Relaxed structures from a DFT study of gaseous TeO2F; name: fluorodioxotellurium

They can include metastable forms and fragments. An ion may have rearranged or come apart. Learned potentials proposed many of the starting structures.

The neutral form of TeO2F (1 F, 2 O and 1 Te atoms, doublet), relaxed in ωB97X-D3(BJ):
4
pbc="F F F"
Te -0.506 -0.099 -0.409
O 0.946 -0.935 -0.953
O 0.175 1.662 -0.037
F -0.615 -0.628 1.399

The cation of TeO2F (1 F, 2 O and 1 Te atoms, charge +1, singlet), relaxed in ωB97X-D3(BJ):
4
pbc="F F F"
Te -0.815 -0.145 -0.365
O 1.036 -0.266 -0.72
O 0.599 1.105 -0.288
F -0.821 -0.695 1.373

The anion of TeO2F (1 F, 2 O and 1 Te atoms, charge -1, singlet), relaxed in ωB97X-D3(BJ):
4
pbc="F F F"
Te -0.485 0.01 -0.36
O 0.824 -1.01 -1.052
O 0.157 1.666 -0.078
F -0.496 -0.666 1.49
